Relaxed structures from a DFT study of these cases:
- a single Ta adatom on α-cristobalite SiO2(101) with 4.9 single silanols per nm²
- a 2-atom Ta cluster on α-cristobalite SiO2(101) with 4.9 single silanols per nm²
- a 3-atom Ta cluster on α-cristobalite SiO2(101) with 4.9 single silanols per nm²
- a 4-atom Ta cluster on α-cristobalite SiO2(101) with 4.9 single silanols per nm²
- a 5-atom Ta cluster on α-cristobalite SiO2(101) with 4.9 single silanols per nm²
- a 6-atom Ta cluster on α-cristobalite SiO2(101) with 4.9 single silanols per nm²

They can include metastable forms and reference structures, such as a clean host or a free molecule. Learned potentials proposed many of the starting structures, and made any amorphous part.

A slab (H16O64Si32Ta, net moment 3 μB), relaxed in r2SCAN+rVV10 with the first 40 atoms held:
113
Lattice="12.8567 0 0 -2.0524 12.6918 0 0 0 26.8" pbc="T T F"
H 7.08 2.814 2
H 3.353 5.987 2
H -0.375 9.16 2
H 8.755 12.333 2
H 1.73 0.184 2.474
H 10.859 3.357 2.474
H 7.132 6.53 2.474
H 3.405 9.703 2.474
O 5.86 1.102 3.332
O 2.133 4.275 3.332
O 11.262 7.448 3.332
O 7.535 10.621 3.332
Si 6.589 2.542 3.355
Si 2.862 5.715 3.355
Si -0.866 8.888 3.355
Si 8.264 12.061 3.355
Si 2.254 0.294 3.843
O 9.267 0.518 3.774
Si 11.383 3.467 3.843
O 5.539 3.691 3.774
Si 7.656 6.64 3.843
O 1.812 6.864 3.774
Si 3.929 9.813 3.843
O 10.941 10.037 3.774
O 0 2.816 3.898
O 9.129 5.989 3.898
O 5.402 9.162 3.898
O 1.675 12.335 3.898
Si 5.232 0.017 4.345
O 2.383 1.84 4.29
Si 1.505 3.19 4.345
O 11.512 5.013 4.29
Si 10.634 6.363 4.345
O 7.785 8.186 4.29
Si 6.907 9.536 4.345
O 4.058 11.359 4.29
O 7.806 2.578 4.414
O 4.078 5.75 4.414
O 0.351 8.923 4.414
O 9.48 12.096 4.414
Si 5.372 4.892 4.843
Si 1.656 8.068 4.849
Si 9.105 1.716 4.851
O 10.404 2.679 4.866
O 6.683 5.838 4.868
O 2.954 9.025 4.864
Si 10.78 11.236 4.857
O -0.776 12.195 4.861
O 5.285 0.676 5.814
O 1.512 3.839 5.83
O 10.597 6.958 5.842
O 6.952 10.208 5.808
O 8.928 1.12 6.342
O 5.11 4.308 6.324
O 1.515 7.492 6.355
O 10.615 10.652 6.355
O 1.799 11.688 7.207
Si 4.636 0.408 7.26
O 0.111 2.2 7.299
Si 0.921 3.595 7.31
O 5.682 8.47 7.26
Si 6.356 9.941 7.279
Si 10.049 6.823 7.353
O 9.249 5.418 7.522
O 3.615 1.605 7.614
O 5.266 11.085 7.63
O -0.067 4.806 7.736
O 9.063 8.043 7.692
Si 5.707 4.466 7.815
Si 2.101 7.73 7.85
Si 9.44 1.3 7.867
O 7.175 3.789 7.856
Si -1.714 10.877 7.875
O 10.921 0.704 8.072
O 3.571 7.116 8.054
O -0.24 10.245 8.081
O 5.904 6.012 8.227
O 2.181 9.294 8.22
O -1.57 12.451 8.203
O 9.538 2.869 8.258
O 11.363 6.936 8.302
Si 1.298 10.641 8.343
O 5.802 0.416 8.381
Si 12.456 1.099 8.381
O 2.12 3.615 8.395
Si 8.648 4.198 8.379
Si 5.125 7.423 8.368
O 7.531 10.06 8.376
Si -0.23 6.054 8.738
O 8.401 0.517 8.829
Si 3.419 2.725 8.765
O 4.718 3.692 8.838
Si 8.816 9.18 8.834
Si 5.058 12.233 8.755
O 1.1 6.941 8.85
O 10.115 10.148 8.882
O 1.503 11.32 9.81
O -0.246 1.7 9.88
O 5.327 8.047 9.851
O 8.405 4.591 10.005
O 3.081 2.028 10.193
H 6.236 8.068 10.189
H 2.388 11.235 10.188
O 4.69 11.574 10.195
H 0.627 1.638 10.284
O -0.551 5.53 10.302
O 8.401 8.54 10.256
H 3.45 1.155 10.363
H 7.997 3.889 10.542
H 5.211 10.827 10.503
H 8.981 7.806 10.619
H 0.025 4.849 10.681
Ta 10.204 5.435 10.831

A slab (H16O64Si32Ta, net moment 3 μB), relaxed in r2SCAN+rVV10 with the first 40 atoms held:
113
Lattice="12.8567 0 0 -2.0524 12.6918 0 0 0 26.8" pbc="T T F"
H 7.08 2.814 2
H 3.353 5.987 2
H -0.375 9.16 2
H 8.755 12.333 2
H 1.73 0.184 2.474
H 10.859 3.357 2.474
H 7.132 6.53 2.474
H 3.405 9.703 2.474
O 5.86 1.102 3.332
O 2.133 4.275 3.332
O 11.262 7.448 3.332
O 7.535 10.621 3.332
Si 6.589 2.542 3.355
Si 2.862 5.715 3.355
Si -0.866 8.888 3.355
Si 8.264 12.061 3.355
Si 2.254 0.294 3.843
O 9.267 0.518 3.774
Si 11.383 3.467 3.843
O 5.539 3.691 3.774
Si 7.656 6.64 3.843
O 1.812 6.864 3.774
Si 3.929 9.813 3.843
O 10.941 10.037 3.774
O 0 2.816 3.898
O 9.129 5.989 3.898
O 5.402 9.162 3.898
O 1.675 12.335 3.898
Si 5.232 0.017 4.345
O 2.383 1.84 4.29
Si 1.505 3.19 4.345
O 11.512 5.013 4.29
Si 10.634 6.363 4.345
O 7.785 8.186 4.29
Si 6.907 9.536 4.345
O 4.058 11.359 4.29
O 7.806 2.578 4.414
O 4.078 5.75 4.414
O 0.351 8.923 4.414
O 9.48 12.096 4.414
Si 10.784 11.242 4.841
Si 9.105 1.719 4.851
O 10.404 2.677 4.863
Si 5.376 4.888 4.851
O 6.679 5.844 4.864
Si 1.648 8.065 4.851
O 2.953 9.017 4.862
O -0.775 12.199 4.861
O 5.26 0.673 5.818
O 1.535 3.845 5.817
O 10.61 6.974 5.843
O 6.948 10.166 5.833
O 8.926 1.136 6.348
O 5.187 4.266 6.329
O 1.418 7.504 6.345
O 10.629 10.653 6.334
O -0.01 2.29 7.247
Si 4.601 0.448 7.269
Si 0.847 3.66 7.259
Si 10.012 6.832 7.334
O 5.466 8.556 7.27
Si 6.268 9.95 7.279
O 1.769 11.723 7.252
O 9.187 5.435 7.424
O 3.58 1.652 7.604
O -0.112 4.914 7.574
O 9.07 8.117 7.637
O 5.277 11.187 7.587
Si -1.717 10.972 7.835
Si 9.411 1.353 7.877
Si 5.648 4.524 7.86
Si 1.963 7.721 7.856
O 3.42 7.069 8.008
O 10.883 0.747 8.13
O 7.118 3.893 8.124
O 5.78 6.094 8.147
O -0.282 10.313 8.146
O -1.577 12.552 8.099
O 9.523 2.933 8.219
O 2.105 9.29 8.21
Si 12.425 1.174 8.347
O 5.77 0.473 8.39
O 2.002 3.627 8.393
Si 8.647 4.271 8.401
O 11.217 6.871 8.402
Si 4.948 7.46 8.359
O 7.419 9.979 8.431
Si 1.277 10.662 8.38
Si 3.328 2.774 8.747
Si 8.821 9.261 8.745
Si 5.032 12.291 8.747
O 8.359 0.596 8.844
O 4.599 3.769 8.833
Si -0.333 5.996 8.763
O 10.037 10.316 8.82
O 0.944 6.978 8.867
O -0.204 1.745 9.848
O 5.107 8.06 9.851
O 1.51 11.302 9.855
O 8.883 4.693 10.014
H 0.709 1.751 10.167
O 2.962 2.072 10.169
O -0.677 5.257 10.167
H 2.413 11.253 10.197
O 4.678 11.559 10.156
O 8.792 8.713 10.336
H 3.457 1.292 10.436
H 9.746 4.434 10.391
H 5.852 7.626 10.357
H 5.098 10.714 10.351
H -0.04 4.635 10.527
Ta 8.315 6.663 10.699
H 9.54 9.02 10.881

A slab (H16O64Si32Ta, net moment 1 μB), relaxed in r2SCAN+rVV10 with the first 40 atoms held:
113
Lattice="12.8567 0 0 -2.0524 12.6918 0 0 0 26.8" pbc="T T F"
H 7.08 2.814 2
H 3.353 5.987 2
H -0.375 9.16 2
H 8.755 12.333 2
H 1.73 0.184 2.474
H 10.859 3.357 2.474
H 7.132 6.53 2.474
H 3.405 9.703 2.474
O 5.86 1.102 3.332
O 2.133 4.275 3.332
O 11.262 7.448 3.332
O 7.535 10.621 3.332
Si 6.589 2.542 3.355
Si 2.862 5.715 3.355
Si -0.866 8.888 3.355
Si 8.264 12.061 3.355
Si 2.254 0.294 3.843
O 9.267 0.518 3.774
Si 11.383 3.467 3.843
O 5.539 3.691 3.774
Si 7.656 6.64 3.843
O 1.812 6.864 3.774
Si 3.929 9.813 3.843
O 10.941 10.037 3.774
O 0 2.816 3.898
O 9.129 5.989 3.898
O 5.402 9.162 3.898
O 1.675 12.335 3.898
Si 5.232 0.017 4.345
O 2.383 1.84 4.29
Si 1.505 3.19 4.345
O 11.512 5.013 4.29
Si 10.634 6.363 4.345
O 7.785 8.186 4.29
Si 6.907 9.536 4.345
O 4.058 11.359 4.29
O 7.806 2.578 4.414
O 4.078 5.75 4.414
O 0.351 8.923 4.414
O 9.48 12.096 4.414
Si 9.097 1.714 4.848
Si 1.656 8.071 4.841
O 10.406 2.666 4.867
Si 5.377 4.891 4.851
O 6.681 5.846 4.863
O 2.955 9.024 4.864
Si 10.778 11.24 4.861
O -0.774 12.193 4.862
O 5.262 0.673 5.815
O 1.513 3.797 5.849
O 6.95 10.187 5.817
O 10.684 6.96 5.851
O 8.833 1.093 6.312
O 5.159 4.326 6.344
O 1.489 7.495 6.341
O 10.594 10.693 6.372
O 5.553 8.469 7.206
O 1.745 11.708 7.211
Si 4.606 0.419 7.261
O 0.1 2.127 7.32
Si 0.919 3.518 7.319
O 9.246 5.272 7.259
Si 10.02 6.684 7.295
Si 6.301 9.904 7.261
O 3.601 1.625 7.621
O 9.016 7.894 7.646
O 5.248 11.069 7.621
O -0.087 4.737 7.725
Si 9.368 1.26 7.827
Si 2.021 7.756 7.845
O 10.842 0.612 7.927
Si 5.694 4.508 7.863
Si 11.075 10.863 7.915
O 7.152 3.849 8.014
O 3.47 7.113 8.108
O -0.296 10.263 8.111
O 9.513 2.818 8.201
O 2.117 9.315 8.22
O 5.847 6.069 8.253
O 5.776 0.397 8.372
Si 12.319 1.071 8.385
O 2.07 3.543 8.447
Si 8.69 4.199 8.356
O 11.184 6.686 8.446
Si 5.029 7.452 8.358
O 7.472 9.918 8.376
Si 1.243 10.671 8.354
O -1.701 12.412 8.375
Si -0.274 5.966 8.74
O 8.365 0.48 8.828
Si 3.428 2.718 8.81
O 4.65 3.771 8.843
O 0.953 6.996 8.805
Si 8.773 9.041 8.766
O 10.057 10.018 8.848
Si 5.019 12.206 8.755
O 12.306 1.762 9.848
O 8.873 4.819 9.841
O 5.239 8.148 9.815
O 1.433 11.345 9.82
H 6.135 8.099 10.177
O 8.393 8.342 10.186
H 2.337 11.398 10.16
O 4.639 11.505 10.172
H 3.017 1.119 10.324
O 3.329 2.026 10.26
H 9.658 4.407 10.297
O -0.23 5.371 10.333
H 8.777 7.481 10.384
H 5.011 10.637 10.359
Ta 12.059 3.377 10.8
H 0.595 5.613 10.795
H 11.425 3.052 12.401

A slab (H16O64Si32Ta, net moment 3 μB), relaxed in PBEsol with the first 40 atoms held:
113
Lattice="12.8567 0 0 -2.0524 12.6918 0 0 0 26.8" pbc="T T F"
H 7.08 2.814 2
H 3.353 5.987 2
H -0.375 9.16 2
H 8.755 12.333 2
H 1.73 0.184 2.474
H 10.859 3.357 2.474
H 7.132 6.53 2.474
H 3.405 9.703 2.474
O 5.86 1.102 3.332
O 2.133 4.275 3.332
O 11.262 7.448 3.332
O 7.535 10.621 3.332
Si 6.589 2.542 3.355
Si 2.862 5.715 3.355
Si -0.866 8.888 3.355
Si 8.264 12.061 3.355
Si 2.254 0.294 3.843
O 9.267 0.518 3.774
Si 11.383 3.467 3.843
O 5.539 3.691 3.774
Si 7.656 6.64 3.843
O 1.812 6.864 3.774
Si 3.929 9.813 3.843
O 10.941 10.037 3.774
O 0 2.816 3.898
O 9.129 5.989 3.898
O 5.402 9.162 3.898
O 1.675 12.335 3.898
Si 5.232 0.017 4.345
O 2.383 1.84 4.29
Si 1.505 3.19 4.345
O 11.512 5.013 4.29
Si 10.634 6.363 4.345
O 7.785 8.186 4.29
Si 6.907 9.536 4.345
O 4.058 11.359 4.29
O 7.806 2.578 4.414
O 4.078 5.75 4.414
O 0.351 8.923 4.414
O 9.48 12.096 4.414
Si 9.108 1.717 4.866
O 10.412 2.678 4.882
Si 5.382 4.895 4.876
O 6.691 5.845 4.878
Si 1.647 8.064 4.868
O 2.958 9.015 4.881
Si 10.784 11.239 4.871
O -0.768 12.2 4.875
O 5.238 0.656 5.835
O 1.523 3.849 5.823
O 10.708 6.961 5.842
O 6.918 10.134 5.85
O 8.911 1.16 6.382
O 5.216 4.387 6.42
O 1.389 7.514 6.376
O 10.608 10.713 6.39
O -0.035 2.235 7.224
Si 0.791 3.634 7.243
O 9.03 5.475 7.243
Si 9.889 6.879 7.228
Si 4.543 0.428 7.276
O 5.32 8.568 7.289
Si 6.233 9.923 7.304
O 1.675 11.712 7.268
O 9.01 8.216 7.358
O -0.23 4.868 7.523
O 3.535 1.667 7.579
O 5.262 11.209 7.558
Si 9.314 1.413 7.937
Si 1.81 7.728 7.934
Si 5.567 4.632 7.995
Si 10.982 10.955 7.96
O 9.401 3.013 8.25
O 3.271 7.095 8.19
O 10.791 0.865 8.29
O 1.939 9.291 8.335
O -0.4 10.362 8.292
O -1.738 12.54 8.316
O 5.694 0.451 8.421
Si 12.355 1.234 8.431
O 1.933 3.649 8.399
O 7.048 4.07 8.385
Si 8.616 4.409 8.389
O 5.642 6.19 8.429
O 10.98 6.8 8.456
Si 4.794 7.581 8.478
O 7.34 9.892 8.482
Si 1.163 10.711 8.458
Si 3.253 2.763 8.747
Si -0.525 5.924 8.721
Si 8.724 9.027 8.816
Si 4.974 12.263 8.755
O 8.253 0.64 8.893
O 4.509 3.784 8.893
O 0.728 6.939 8.88
O 9.894 10.209 8.881
O -0.197 2.002 9.856
O 9.141 5.049 9.877
O 4.933 8.354 9.904
O 1.488 11.427 9.898
H 0.747 1.951 10.136
O 2.852 1.995 10.14
H -0.571 4.146 10.133
H 10.13 4.916 10.055
O 11.903 5.05 10.062
H 4.866 10.502 10.149
O 4.615 11.454 10.133
H 3.181 1.079 10.244
H 2.436 11.397 10.156
Ta 8.522 7.046 10.449
H 5.637 8.024 10.542
O 6.919 7.495 11.431
H 6.89 7.464 12.408

A slab (H16O64Si32Ta, net moment 3 μB), relaxed in rev-vdW-DF2 with the first 40 atoms held:
113
Lattice="12.8567 0 0 -2.0524 12.6918 0 0 0 26.8" pbc="T T F"
H 7.08 2.814 2
H 3.353 5.987 2
H -0.375 9.16 2
H 8.755 12.333 2
H 1.73 0.184 2.474
H 10.859 3.357 2.474
H 7.132 6.53 2.474
H 3.405 9.703 2.474
O 5.86 1.102 3.332
O 2.133 4.275 3.332
O 11.262 7.448 3.332
O 7.535 10.621 3.332
Si 6.589 2.542 3.355
Si 2.862 5.715 3.355
Si -0.866 8.888 3.355
Si 8.264 12.061 3.355
Si 2.254 0.294 3.843
O 9.267 0.518 3.774
Si 11.383 3.467 3.843
O 5.539 3.691 3.774
Si 7.656 6.64 3.843
O 1.812 6.864 3.774
Si 3.929 9.813 3.843
O 10.941 10.037 3.774
O 0 2.816 3.898
O 9.129 5.989 3.898
O 5.402 9.162 3.898
O 1.675 12.335 3.898
Si 5.232 0.017 4.345
O 2.383 1.84 4.29
Si 1.505 3.19 4.345
O 11.512 5.013 4.29
Si 10.634 6.363 4.345
O 7.785 8.186 4.29
Si 6.907 9.536 4.345
O 4.058 11.359 4.29
O 7.806 2.578 4.414
O 4.078 5.75 4.414
O 0.351 8.923 4.414
O 9.48 12.096 4.414
Si 9.107 1.715 4.87
O 10.414 2.678 4.893
Si 5.38 4.892 4.878
O 6.692 5.846 4.89
Si 1.645 8.062 4.871
O 2.96 9.015 4.891
Si 10.782 11.235 4.877
O -0.767 12.198 4.886
O 5.241 0.664 5.836
O 1.523 3.85 5.829
O 10.713 6.978 5.839
O 6.92 10.146 5.852
O 8.898 1.149 6.383
O 5.201 4.354 6.412
O 1.373 7.49 6.37
O 10.587 10.678 6.386
O 0.005 2.199 7.238
O 9.072 5.443 7.242
Si 9.915 6.862 7.235
Si 4.55 0.423 7.28
Si 0.804 3.618 7.257
O 5.359 8.545 7.294
Si 6.247 9.922 7.314
O 1.707 11.688 7.268
O 8.994 8.168 7.409
O 3.521 1.647 7.595
O -0.235 4.837 7.555
O 5.253 11.192 7.591
Si 9.351 1.38 7.931
Si 1.847 7.689 7.917
Si 11.011 10.896 7.95
Si 5.597 4.586 7.98
O 3.309 7.023 8.112
O 10.824 0.783 8.228
O -0.366 10.274 8.221
O 9.478 2.981 8.261
O 7.083 3.991 8.316
O 2.011 9.255 8.314
O -1.68 12.484 8.303
O 5.706 0.461 8.426
Si 12.386 1.167 8.419
O 1.949 3.645 8.417
Si 8.647 4.359 8.368
O 5.705 6.148 8.409
Si 1.19 10.655 8.433
O 11.009 6.789 8.461
Si 4.821 7.524 8.453
O 7.356 9.9 8.496
Si -0.497 5.916 8.748
Si 3.267 2.751 8.768
Si 4.983 12.273 8.775
O 8.282 0.633 8.902
O 4.54 3.758 8.901
O 0.772 6.92 8.885
Si 8.725 9.011 8.858
O 9.932 10.165 8.901
O -0.22 1.904 9.872
O 9.094 5.024 9.879
O 4.897 8.272 9.898
O 1.454 11.357 9.897
H 10.048 4.853 10.121
O 11.962 5.082 10.123
H 0.701 1.841 10.202
O 2.885 1.996 10.176
H -0.482 4.202 10.237
H 4.926 10.572 10.25
H 2.382 11.319 10.208
O 4.627 11.5 10.179
H 3.239 1.097 10.309
Ta 8.482 7.034 10.531
H 5.547 7.943 10.575
O 6.882 7.442 11.552
H 6.863 7.405 12.529

A slab (H16O64Si32Ta2, net moment 2 μB), relaxed in r2SCAN+rVV10 with the first 40 atoms held:
114
Lattice="12.8567 0 0 -2.0524 12.6918 0 0 0 26.8" pbc="T T F"
H 7.08 2.814 2
H 3.353 5.987 2
H -0.375 9.16 2
H 8.755 12.333 2
H 1.73 0.184 2.474
H 10.859 3.357 2.474
H 7.132 6.53 2.474
H 3.405 9.703 2.474
O 5.86 1.102 3.332
O 2.133 4.275 3.332
O 11.262 7.448 3.332
O 7.535 10.621 3.332
Si 6.589 2.542 3.355
Si 2.862 5.715 3.355
Si -0.866 8.888 3.355
Si 8.264 12.061 3.355
Si 2.254 0.294 3.843
O 9.267 0.518 3.774
Si 11.383 3.467 3.843
O 5.539 3.691 3.774
Si 7.656 6.64 3.843
O 1.812 6.864 3.774
Si 3.929 9.813 3.843
O 10.941 10.037 3.774
O 0 2.816 3.898
O 9.129 5.989 3.898
O 5.402 9.162 3.898
O 1.675 12.335 3.898
Si 5.232 0.017 4.345
O 2.383 1.84 4.29
Si 1.505 3.19 4.345
O 11.512 5.013 4.29
Si 10.634 6.363 4.345
O 7.785 8.186 4.29
Si 6.907 9.536 4.345
O 4.058 11.359 4.29
O 7.806 2.578 4.414
O 4.078 5.75 4.414
O 0.351 8.923 4.414
O 9.48 12.096 4.414
Si 9.099 1.72 4.842
Si 5.384 4.896 4.843
Si 10.78 11.232 4.848
O 10.412 2.664 4.867
O 6.682 5.852 4.861
Si 1.65 8.065 4.854
O 2.952 9.021 4.86
O -0.782 12.201 4.864
O 5.24 0.652 5.828
O 10.684 7.035 5.81
O 6.925 10.208 5.811
O 1.499 3.763 5.86
O 8.842 1.15 6.328
O 5.24 4.31 6.34
O 1.479 7.477 6.348
O 10.612 10.598 6.324
Si 4.638 0.462 7.311
O 9.362 5.343 7.259
Si 10.069 6.796 7.276
O 5.498 8.599 7.276
Si 6.296 10.002 7.282
Si 0.936 3.648 7.364
O 1.743 11.783 7.368
O 3.676 1.728 7.647
O 0.1 2.273 7.555
O 9.016 7.964 7.631
O 5.304 11.22 7.643
O -0.036 4.89 7.679
Si 9.419 1.337 7.82
Si 5.826 4.601 7.823
Si -1.718 10.811 7.84
O 10.876 0.635 7.89
Si 2.033 7.736 7.854
O 7.279 3.949 8.054
O 5.936 6.172 8.13
O 3.488 7.066 8.051
O -0.248 10.212 8.076
O -1.617 12.406 8.12
O 9.646 2.89 8.2
O 2.178 9.31 8.154
Si 12.37 1.006 8.339
O 5.834 0.509 8.392
O 2.178 3.722 8.411
Si 8.828 4.277 8.357
O 11.245 6.865 8.384
Si 5.017 7.488 8.354
O 7.498 10.001 8.362
Si 1.283 10.63 8.427
Si 3.527 2.903 8.733
O 4.799 3.872 8.84
Si -0.286 6.042 8.796
Si 8.789 9.117 8.752
O 10.086 10.084 8.828
Si 5.085 12.331 8.809
O 8.43 0.617 8.868
O 0.995 7.018 8.872
O 9.018 4.888 9.849
O 5.141 8.038 9.867
O 1.573 11.086 9.943
O 12.32 1.326 9.981
H 9.914 4.878 10.211
O -0.664 5.389 10.238
H 6.018 8.24 10.213
O 8.413 8.457 10.187
O 3.411 2.272 10.272
O 4.894 11.695 10.275
H 0.968 11.717 10.436
H 11.686 0.837 10.521
H 8.899 7.682 10.481
H 4.038 11.296 10.47
H 0.006 4.918 10.743
Ta 1.537 1.292 10.755
H 4.199 2.22 10.824
Ta 1.675 0.192 12.669

A slab (H16O64Si32Ta2), relaxed in r2SCAN+rVV10 with the first 40 atoms held:
114
Lattice="12.8567 0 0 -2.0524 12.6918 0 0 0 26.8" pbc="T T F"
H 7.08 2.814 2
H 3.353 5.987 2
H -0.375 9.16 2
H 8.755 12.333 2
H 1.73 0.184 2.474
H 10.859 3.357 2.474
H 7.132 6.53 2.474
H 3.405 9.703 2.474
O 5.86 1.102 3.332
O 2.133 4.275 3.332
O 11.262 7.448 3.332
O 7.535 10.621 3.332
Si 6.589 2.542 3.355
Si 2.862 5.715 3.355
Si -0.866 8.888 3.355
Si 8.264 12.061 3.355
Si 2.254 0.294 3.843
O 9.267 0.518 3.774
Si 11.383 3.467 3.843
O 5.539 3.691 3.774
Si 7.656 6.64 3.843
O 1.812 6.864 3.774
Si 3.929 9.813 3.843
O 10.941 10.037 3.774
O 0 2.816 3.898
O 9.129 5.989 3.898
O 5.402 9.162 3.898
O 1.675 12.335 3.898
Si 5.232 0.017 4.345
O 2.383 1.84 4.29
Si 1.505 3.19 4.345
O 11.512 5.013 4.29
Si 10.634 6.363 4.345
O 7.785 8.186 4.29
Si 6.907 9.536 4.345
O 4.058 11.359 4.29
O 7.806 2.578 4.414
O 4.078 5.75 4.414
O 0.351 8.923 4.414
O 9.48 12.096 4.414
Si 9.11 1.725 4.84
Si 1.638 8.055 4.837
Si 10.781 11.24 4.842
O 10.411 2.677 4.863
Si 5.375 4.899 4.879
O 6.688 5.841 4.856
O 2.937 9.022 4.868
O -0.769 12.191 4.867
O 1.558 3.842 5.817
O 10.71 7.025 5.809
O 5.274 0.609 5.859
O 6.894 10.09 5.869
O 8.952 1.141 6.337
O 1.297 7.406 6.268
O 10.589 10.68 6.345
O 5.215 4.389 6.405
O 0.132 2.127 7.177
Si 0.898 3.55 7.249
Si 4.652 0.368 7.321
O 9.221 5.448 7.257
Si 10.074 6.816 7.265
O 1.841 11.628 7.342
Si 6.321 9.88 7.376
O -0.164 4.705 7.616
O 3.516 6.893 7.598
O 9.123 8.071 7.597
O 5.52 8.521 7.557
O 3.59 1.527 7.67
Si 2.043 7.451 7.699
O 5.405 11.202 7.694
Si 9.473 1.451 7.834
Si -1.714 10.893 7.844
Si 5.652 4.634 7.964
O -0.261 10.204 8.014
O 10.918 0.787 8.119
O 9.579 3.022 8.143
O 2.096 9.061 8.097
O 7.159 4.037 8.152
O -1.564 12.452 8.229
Si 12.479 1.12 8.338
Si 1.294 10.443 8.266
O 2.054 3.529 8.381
Si 8.711 4.377 8.366
O 11.258 6.795 8.376
O 7.566 10.001 8.433
O 5.788 0.353 8.485
O 5.637 6.106 8.554
Si -0.321 5.867 8.732
Si 4.749 7.535 8.724
O 8.396 0.762 8.828
Si 3.399 2.713 8.76
O 1.033 6.748 8.778
Si 8.896 9.158 8.767
Si 5.167 12.355 8.771
O 4.676 3.665 8.85
O 10.146 10.172 8.876
O -0.15 1.804 9.803
O 9.005 4.964 9.856
O 1.649 10.703 9.876
H 9.927 4.922 10.145
H 0.744 1.736 10.16
O 3.122 1.98 10.203
O -0.707 5.2 10.17
H 7.012 7.85 10.203
O 6.044 7.954 10.175
O 8.718 8.413 10.207
H 1.866 11.583 10.201
Ta 3.094 8.941 10.306
H -0.32 4.34 10.367
H 9.302 7.673 10.399
O 5.205 11.815 10.366
Ta 5.202 9.643 10.843
H 5.937 12.247 10.834
H 3.554 2.368 10.966

A slab (H16O64Si32Ta2, net moment 2 μB), relaxed in r2SCAN+rVV10 with the first 40 atoms held:
114
Lattice="12.8567 0 0 -2.0524 12.6918 0 0 0 26.8" pbc="T T F"
H 7.08 2.814 2
H 3.353 5.987 2
H -0.375 9.16 2
H 8.755 12.333 2
H 1.73 0.184 2.474
H 10.859 3.357 2.474
H 7.132 6.53 2.474
H 3.405 9.703 2.474
O 5.86 1.102 3.332
O 2.133 4.275 3.332
O 11.262 7.448 3.332
O 7.535 10.621 3.332
Si 6.589 2.542 3.355
Si 2.862 5.715 3.355
Si -0.866 8.888 3.355
Si 8.264 12.061 3.355
Si 2.254 0.294 3.843
O 9.267 0.518 3.774
Si 11.383 3.467 3.843
O 5.539 3.691 3.774
Si 7.656 6.64 3.843
O 1.812 6.864 3.774
Si 3.929 9.813 3.843
O 10.941 10.037 3.774
O 0 2.816 3.898
O 9.129 5.989 3.898
O 5.402 9.162 3.898
O 1.675 12.335 3.898
Si 5.232 0.017 4.345
O 2.383 1.84 4.29
Si 1.505 3.19 4.345
O 11.512 5.013 4.29
Si 10.634 6.363 4.345
O 7.785 8.186 4.29
Si 6.907 9.536 4.345
O 4.058 11.359 4.29
O 7.806 2.578 4.414
O 4.078 5.75 4.414
O 0.351 8.923 4.414
O 9.48 12.096 4.414
Si 9.11 1.723 4.843
Si 1.644 8.064 4.849
O 10.408 2.68 4.862
Si 5.377 4.889 4.852
O 6.674 5.853 4.866
O 2.957 9.01 4.867
Si 10.781 11.238 4.854
O -0.773 12.193 4.862
O 5.288 0.665 5.818
O 1.559 3.848 5.816
O 10.67 7.024 5.814
O 6.852 10.111 5.864
O 8.956 1.142 6.341
O 5.204 4.287 6.344
O 1.396 7.477 6.33
O 10.584 10.677 6.353
O 0.167 2.145 7.214
O 9.165 5.423 7.221
Si 4.646 0.396 7.269
Si 0.918 3.575 7.265
Si 10.014 6.801 7.265
O 1.904 11.634 7.261
Si 6.344 9.973 7.392
O 3.577 1.562 7.592
O -0.125 4.752 7.617
O 9.04 8.028 7.629
O 5.536 8.573 7.575
Si 9.51 1.44 7.834
Si 1.932 7.649 7.845
O 5.37 11.224 7.751
Si 5.705 4.451 7.874
O 3.408 6.979 7.929
Si -1.692 10.868 7.858
O -0.216 10.243 7.974
O 10.949 0.772 8.091
O 9.654 3.016 8.129
O 7.194 3.875 8.095
O -1.573 12.433 8.245
Si 8.728 4.326 8.331
O 5.788 6.02 8.272
O 2.111 9.195 8.253
O 5.831 0.53 8.373
Si 12.503 1.114 8.356
O 2.089 3.594 8.385
O 11.187 6.755 8.376
Si 4.899 7.349 8.396
O 7.597 10.063 8.395
Si 1.31 10.601 8.38
Si 3.376 2.68 8.747
O 8.433 0.775 8.839
O 4.675 3.65 8.832
Si -0.364 5.883 8.753
O 0.927 6.857 8.834
Si 8.868 9.143 8.798
Si 5.139 12.456 8.761
O 10.171 10.095 8.865
O -0.152 1.805 9.818
O 8.929 4.944 9.821
O 1.466 11.295 9.827
O 4.877 7.762 10.009
H 0.733 1.728 10.198
O 3.035 1.947 10.158
H 9.832 4.926 10.167
O -0.735 5.177 10.171
O 8.55 8.465 10.226
H 3.316 1.027 10.264
O 4.952 11.879 10.307
H -0.345 4.317 10.359
H 8.816 7.558 10.393
H 2.104 10.834 10.489
H 4.555 7.117 10.653
Ta 4.513 9.79 10.763
H 4.603 12.455 10.998
Ta 3.296 9.701 12.616
